Relaxed surfaces of LuTmCl6 (R-3)

Miller indices refer to the conventional cell with roughly a = 6.5 Å, c = 17.9 Å. A slab's termination, or an adsorbate's site, needn't be the most stable one. Unless it was free, the lattice is the bulk crystal's, which may come from another functional.

A (01-12) slab with CO added as an adsorbate (CCl12Lu2OTm2), relaxed in r2SCAN with the first 9 atoms held:
18
Lattice="6.4843 0 0 0 7.0383 0 0 0 24.7996" pbc="T T F"
Cl 5.571 6.834 6.197
Cl 1.359 2.183 7.883
Cl 2.199 5.628 7.942
Lu 0.011 7.016 8.383
Tm 3.15 3.556 9.12
Cl 4.511 1.386 9.394
Cl 5.383 4.827 9.366
Cl 1.094 0.252 10.932
Cl 2.148 3.8 11.368
Cl 5.293 2.719 12.829
Cl 4.382 6.275 12.82
Tm 0.114 0.523 13.23
Lu 3.305 4.105 13.829
Cl 1.123 5.461 14.349
Cl 2.01 1.881 14.39
C 5.573 0.725 15.635
Cl 4.282 4.322 16.015
O 5.166 0.807 16.674

A (01-12) slab with CO added as an adsorbate (CCl12Lu2OTm2), relaxed in r2SCAN with the first 9 atoms held:
18
Lattice="6.4843 0 0 0 7.0383 0 0 0 24.7996" pbc="T T F"
Cl 5.571 6.834 6.197
Cl 1.359 2.183 7.883
Cl 2.199 5.628 7.942
Lu 0.011 7.016 8.383
Tm 3.15 3.556 9.12
Cl 4.511 1.386 9.394
Cl 5.383 4.827 9.366
Cl 1.094 0.252 10.932
Cl 2.148 3.8 11.368
Cl 5.314 2.706 12.809
Cl 4.411 6.255 12.806
Tm 0.134 0.512 13.225
Lu 3.33 4.091 13.821
Cl 1.15 5.454 14.337
Cl 2.037 1.865 14.366
O 5.59 0.729 15.509
Cl 4.285 4.286 16.02
C 5.057 0.768 16.51
